Relaxed surfaces of Sc4TiTaMo4C10 (R3m)

Miller indices refer to the conventional cell with roughly a = 3.1 Å, c = 78.4 Å. A slab's termination, or an adsorbate's site, needn't be the most stable one. Unless it was free, the lattice is the bulk crystal's, which may come from another functional.

A (1 0 -1 19) slab (50 C, 20 Mo, 20 Sc, 5 Ta and 5 Ti atoms), relaxed in r2SCAN with the first 35 atoms held:
100
Lattice="3.1192 0 0 -1.5596 31.2013 0 0 0 26.6424" pbc="T T F"
C 0 30.231 11.169
Sc 0 16.311 11.682
Mo 1.56 1.034 12.009
C 1.56 27.37 11.968
C 0 2.576 12.074
Ti 1.56 4.075 12.168
C 0 5.637 12.22
Ta 1.56 7.24 12.246
C 0 8.732 12.344
Sc 1.56 10.471 12.281
C 0 12.097 12.292
Mo 1.56 13.63 12.363
C 0 18.477 12.415
Sc 1.56 29.527 12.707
C 1.56 15.614 13.216
Mo 0 20.475 13.259
C 1.56 21.984 13.346
Sc 0 23.652 13.329
C 1.56 25.34 13.299
C 0 0.511 13.428
Mo 0 26.827 13.401
Sc 1.56 17.792 13.941
C 0 28.851 14.227
Mo 0 2.515 14.268
C 1.56 4.057 14.333
Ti 0 5.556 14.427
C 1.56 7.119 14.479
Ta 0 8.721 14.505
Sc 0 11.952 14.54
C 1.56 10.213 14.603
C 1.56 13.578 14.551
Mo 0 15.111 14.622
C 1.56 19.958 14.674
Sc 0 31.008 14.966
C 0 17.095 15.475
C 1.56 23.988 7.862
Sc 1.56 26.339 8.259
C 1.56 22.61 8.356
C 1.56 19.147 8.709
Sc 0 20.761 8.706
Mo 0 17.705 8.932
C 1.56 29.003 8.87
C 1.56 12.079 9.057
Mo 0 23.908 9.104
Sc 1.56 14.559 9.431
C 1.56 1.098 9.716
C 1.56 10.719 9.671
C 0 25.985 9.657
Mo 1.56 30.672 9.797
C 1.56 4.149 9.923
Ti 0 2.576 9.978
C 1.56 7.213 10
Sc 0 8.868 9.964
Ta 0 5.657 10.124
C 1.56 16.904 10.074
Mo 0 12.093 10.278
Sc 0 28.088 10.451
C 0 14.176 10.87
Mo 1.56 19.029 10.974
C 0 20.546 11.012
Sc 1.56 22.151 11.14
C 0 23.847 11.109
Mo 1.56 25.412 11.144
Mo 1.56 21.941 15.509
C 0 23.498 15.534
Sc 1.56 25.181 15.505
C 0 26.782 15.633
C 1.56 1.975 15.75
Mo 1.56 28.293 15.67
Sc 0 19.287 16.199
Mo 1.56 4.002 16.494
C 0 5.582 16.502
C 1.56 30.389 16.548
Ti 1.56 7.072 16.578
C 0 8.613 16.732
Ta 1.56 10.183 16.74
Sc 1.56 13.431 16.814
C 0 11.7 16.905
C 0 15.038 16.852
Mo 1.56 16.55 16.894
C 0 21.399 16.988
Sc 0 1.49 17.221
Mo 0 23.467 17.54
Mo 0 29.586 17.718
C 1.56 18.675 17.804
Sc 0 26.569 17.939
C 1.56 28.177 17.949
C 0 3.544 17.988
C 1.56 24.768 18.269
Sc 1.56 21.055 18.433
Mo 0 5.512 18.484
C 1.56 6.822 18.817
Ti 0 8.526 18.787
C 1.56 23.404 18.78
Mo 0 17.883 18.947
C 1.56 9.975 19.001
Ta 0 11.658 18.961
C 1.56 13.087 19.206
Sc 0 14.814 19.151
C 1.56 16.46 19.164

A (1 0 -1 19) slab (50 C, 20 Mo, 20 Sc, 5 Ta and 5 Ti atoms), relaxed in r2SCAN with the first 40 atoms held:
100
Lattice="3.1192 0 0 -1.5596 31.2013 0 0 0 25.6864" pbc="T T F"
C 1.56 30.332 10.72
Mo 1.56 3.996 10.761
C 0 5.538 10.826
Ti 1.56 7.037 10.92
C 0 8.6 10.972
Ta 1.56 10.202 10.999
Sc 1.56 13.433 11.033
C 0 15.059 11.044
C 0 11.695 11.097
Mo 1.56 16.592 11.116
C 0 21.439 11.168
Sc 0 1.288 11.459
C 1.56 18.576 11.968
Mo 0 23.437 12.011
C 1.56 24.946 12.098
Sc 0 26.614 12.081
C 1.56 28.302 12.051
C 0 3.473 12.18
Mo 0 29.79 12.153
Sc 1.56 20.754 12.693
C 1.56 0.612 12.979
Mo 0 5.477 13.02
C 1.56 7.019 13.085
Ti 0 8.518 13.179
C 1.56 10.081 13.231
Ta 0 11.683 13.258
Sc 0 14.914 13.292
C 1.56 16.54 13.303
C 1.56 13.176 13.356
Mo 0 18.073 13.375
C 1.56 22.92 13.427
Sc 1.56 2.769 13.718
C 0 20.057 14.227
Mo 1.56 24.919 14.27
Sc 1.56 28.095 14.34
C 0 29.783 14.31
Mo 0 0.069 14.412
C 1.56 4.954 14.439
C 0 26.427 14.357
Sc 0 22.236 14.952
C 1.56 22.115 7.483
Sc 0 23.708 7.569
C 1.56 25.619 7.578
C 0 0.997 7.667
Mo 0 20.666 7.691
C 1.56 15.046 7.806
Mo 0 26.87 7.854
Sc 1.56 17.503 8.179
C 1.56 13.682 8.414
C 0 28.74 8.422
C 1.56 4.138 8.481
Mo 0 2.54 8.633
Ti 0 5.579 8.733
C 1.56 7.139 8.685
Sc 0 11.838 8.714
C 1.56 10.191 8.756
C 1.56 19.868 8.829
Ta 0 8.635 8.88
Mo 0 15.047 9.029
Sc 0 31.083 8.97
C 0 17.131 9.621
Mo 1.56 21.982 9.747
C 0 23.502 9.81
Sc 1.56 25.133 9.89
C 0 26.8 9.87
Mo 1.56 28.445 9.915
C 1.56 1.996 9.981
Sc 0 19.251 10.435
C 0 2.104 15.191
Mo 1.56 6.905 15.297
C 0 8.471 15.327
Ti 1.56 10.02 15.331
C 0 11.557 15.485
Ta 1.56 13.138 15.493
Sc 1.56 16.391 15.568
C 0 17.997 15.606
Mo 1.56 19.511 15.648
C 0 14.653 15.657
C 0 24.367 15.758
Sc 0 4.225 15.894
Mo 0 26.461 16.353
Mo 1.56 1.657 16.586
C 1.56 21.644 16.557
Sc 0 29.697 16.697
C 0 0.119 16.752
C 0 6.326 16.803
C 1.56 27.8 17.011
Sc 1.56 24.013 17.193
Mo 0 8.503 17.317
C 1.56 3.4 17.489
Ti 0 11.482 17.539
C 1.56 9.837 17.586
C 1.56 26.446 17.577
C 1.56 12.955 17.748
Ta 0 14.612 17.714
Mo 0 20.839 17.702
Sc 0 17.768 17.905
C 1.56 19.423 17.916
C 1.56 16.055 17.956
Sc 1.56 5.621 18.107

A (10-14) slab (40 C, 16 Mo, 16 Sc, 4 Ta and 4 Ti atoms), relaxed in r2SCAN with the first 40 atoms held:
80
Lattice="3.1192 0 0 0 26.3402 0 0 0 28.6496" pbc="T T F"
Mo 0 12.456 11.741
Sc 0 25.608 11.743
C 1.56 3.144 12.117
C 0 8.473 12.29
Sc 1.56 15.192 12.272
C 0 21.637 12.291
C 1.56 0.732 12.45
C 0 6.074 12.622
Mo 0 17.938 12.802
Sc 1.56 9.987 12.99
Ta 1.56 23.073 13.002
Mo 0 2.087 13.172
C 0 13.93 13.355
C 1.56 19.303 13.522
Sc 1.56 4.801 13.706
C 0 11.525 13.687
C 0 24.38 13.731
C 1.56 16.857 13.86
Mo 0 7.517 14.24
Ti 0 20.617 14.25
Mo 1.56 12.825 14.416
Sc 1.56 25.977 14.419
C 0 3.513 14.793
Sc 0 15.562 14.948
C 1.56 8.843 14.966
C 1.56 22.006 14.967
C 0 1.102 15.126
C 1.56 6.443 15.297
Mo 1.56 18.307 15.478
Sc 0 10.357 15.666
Ta 0 23.443 15.678
Mo 1.56 2.456 15.848
C 1.56 14.299 16.031
C 0 19.673 16.198
Sc 0 5.17 16.382
C 1.56 11.894 16.363
C 1.56 24.749 16.406
C 0 17.226 16.536
Mo 1.56 7.887 16.916
Ti 1.56 20.986 16.926
Mo 0 17.247 7.804
C 1.56 18.595 8.262
C 1.56 15.979 8.535
Ti 0 19.876 9.075
Mo 0 6.859 9.202
Sc 0 14.727 9.546
C 1.56 8.26 9.567
C 1.56 21.256 9.64
C 1.56 5.653 9.913
Mo 1.56 17.498 10.176
Sc 0 9.695 10.25
Ta 0 22.582 10.438
C 1.56 13.154 10.518
C 1.56 11.514 10.738
C 0 18.917 10.881
Sc 0 4.425 11.039
C 1.56 23.987 10.988
C 0 16.394 11.173
Mo 1.56 7.173 11.572
Ti 1.56 20.207 11.639
Sc 0 0.031 17.105
Mo 0 13.193 17.082
C 1.56 3.992 17.503
Sc 1.56 15.951 17.599
C 0 22.339 17.679
C 1.56 1.489 17.82
C 0 8.864 17.903
C 0 7.232 18.142
Ta 1.56 23.852 18.287
Sc 1.56 10.674 18.395
Mo 0 2.861 18.517
C 0 14.713 18.732
Sc 1.56 5.65 19.121
C 0 12.109 19.085
C 0 25.077 19.117
Mo 1.56 13.513 19.447
Sc 1.56 0.3 19.797
C 0 4.428 20.177
C 0 1.805 20.508
Mo 1.56 3.179 20.875

A (1 0 -1 10) slab (50 C, 20 Mo, 20 Sc, 5 Ta and 5 Ti atoms), relaxed in r2SCAN with the first 41 atoms held:
100
Lattice="3.1192 0 0 0 27.6027 0 0 0 28.5505" pbc="T T F"
Sc 0 4.596 11.73
Ta 1.56 18.317 11.758
C 1.56 0.685 12.127
C 1.56 6.24 12.115
C 0 19.74 12.219
C 0 25.316 12.2
Mo 0 7.657 12.579
Sc 1.56 10.444 12.569
Mo 0 13.24 12.557
Sc 1.56 21.441 12.585
C 1.56 14.72 12.999
C 0 23.015 12.994
Mo 1.56 2.415 13.435
Mo 1.56 24.483 13.44
Sc 0 27.249 13.438
Ti 0 16.149 13.458
C 1.56 12.385 13.805
C 0 3.856 13.89
C 0 9.416 13.877
C 1.56 17.651 13.892
Sc 1.56 5.477 14.284
Ta 0 19.198 14.311
C 0 1.566 14.681
C 0 7.121 14.669
C 1.56 20.621 14.773
C 1.56 26.197 14.754
Mo 1.56 8.538 15.132
Sc 0 11.325 15.123
Mo 1.56 14.122 15.111
Sc 0 22.322 15.138
C 1.56 23.896 15.548
C 0 15.601 15.553
Sc 1.56 0.528 15.991
Mo 0 3.296 15.989
Ti 1.56 17.03 16.012
Mo 0 25.364 15.994
C 1.56 4.737 16.444
C 1.56 10.297 16.43
C 0 13.266 16.358
C 0 18.533 16.446
Sc 0 6.358 16.837
Mo 0 11.695 7.733
C 1.56 13.105 7.925
Ti 0 14.465 8.507
Mo 1.56 0.804 8.608
C 0 2.25 8.697
C 1.56 10.635 8.678
C 1.56 15.933 8.782
C 0 7.007 8.977
Sc 1.56 3.781 9.101
C 0 5.597 9.3
Ta 0 17.333 9.32
C 0 27.378 9.538
C 1.56 18.854 9.604
C 1.56 23.537 9.758
Sc 0 9.518 9.9
Mo 1.56 12.369 10.044
Sc 0 20.445 9.993
Mo 1.56 6.816 10.184
C 1.56 22.203 10.323
C 0 13.866 10.473
Sc 1.56 26.37 10.842
Mo 0 1.585 10.871
Ti 1.56 15.255 10.972
Mo 0 23.577 11.011
C 0 11.469 11.241
C 1.56 3.045 11.271
C 1.56 8.583 11.289
C 0 16.775 11.308
Ta 1.56 20.088 16.847
C 1.56 2.379 17.215
C 1.56 7.922 17.311
C 0 27.093 17.301
C 0 21.515 17.365
Sc 1.56 12.203 17.629
Mo 0 9.381 17.709
Mo 0 15.026 17.709
Sc 1.56 23.232 17.716
C 1.56 16.503 18.112
C 0 24.784 18.152
Mo 1.56 4.16 18.391
Ti 0 17.979 18.429
Sc 0 1.422 18.476
Mo 1.56 26.25 18.57
C 0 11.221 19.001
C 1.56 14.134 18.96
C 1.56 19.418 18.99
C 0 5.233 19.324
Ta 0 20.995 19.358
Sc 1.56 7.154 19.495
C 0 3.709 19.793
C 1.56 0.563 19.888
C 0 8.726 19.915
Mo 1.56 10.151 19.99
C 1.56 22.362 19.953
Sc 0 13.161 20.103
Sc 0 24.031 20.322
C 1.56 25.683 20.755
Sc 1.56 2.505 20.947
Mo 0 27.098 20.869

A (10-17) slab (40 C, 16 Mo, 16 Sc, 4 Ta and 4 Ti atoms), relaxed in r2SCAN with the first 34 atoms held:
80
Lattice="3.1192 0 0 -1.5596 26.8433 0 0 0 27.6126" pbc="T T F"
C 1.56 9.225 11.596
C 0 19.782 11.825
Mo 0 26.625 12.024
Mo 0 10.592 12.192
Sc 0 2.536 12.285
Sc 1.56 13.367 12.448
Ta 1.56 21.282 12.389
Mo 1.56 5.292 12.546
Mo 0 16.152 12.702
C 0 22.654 12.983
C 0 6.684 13.136
C 1.56 17.582 13.282
C 1.56 1.364 13.495
Sc 1.56 24.313 13.509
C 0 4.329 13.705
Sc 1.56 8.26 13.682
C 0 12.219 13.652
C 1.56 15.182 13.862
Ti 0 18.962 13.875
C 0 25.84 14.066
C 0 9.859 14.222
C 1.56 20.416 14.45
Mo 0 0.416 14.65
Mo 1.56 11.226 14.818
Sc 1.56 3.17 14.911
Ta 0 21.916 15.014
Sc 0 14.002 15.074
Mo 0 5.927 15.172
Mo 1.56 16.786 15.327
C 1.56 23.289 15.609
C 1.56 7.318 15.762
C 0 18.217 15.908
C 0 1.998 16.121
Sc 0 24.947 16.135
Mo 0 14.944 7.806
C 1.56 16.333 8.121
C 1.56 13.758 8.665
Ti 0 17.688 8.797
C 1.56 19.126 9.216
Sc 0 12.614 9.794
Ta 0 20.499 9.88
Mo 1.56 15.443 10.137
Mo 0 4.726 10.204
C 1.56 21.987 10.276
C 1.56 6.126 10.435
C 0 16.929 10.692
Sc 0 23.557 10.826
C 1.56 26.632 10.772
Sc 0 7.617 11.047
C 1.56 11.185 10.954
C 1.56 3.618 11.06
C 0 14.453 11.24
Ti 1.56 18.288 11.319
C 1.56 25.279 11.308
Sc 0 8.907 16.247
C 1.56 4.893 16.309
C 1.56 12.864 16.288
Ti 1.56 19.673 16.369
C 0 15.913 16.481
C 1.56 26.466 16.727
C 1.56 10.399 16.896
C 0 21.047 17.062
Mo 1.56 1.036 17.297
Mo 0 11.824 17.432
Sc 0 3.806 17.466
Mo 1.56 6.549 17.644
Ta 1.56 22.591 17.57
Sc 1.56 14.659 17.68
C 0 23.886 18.283
C 0 7.514 18.69
C 1.56 2.814 18.786
Sc 1.56 25.525 18.808
C 0 13.519 18.911
C 0 5.953 18.992
Sc 1.56 9.42 18.991
C 1.56 0.272 19.4
C 0 10.935 19.525
Mo 0 1.67 19.679
Mo 1.56 12.38 19.736
Sc 1.56 4.641 20.026
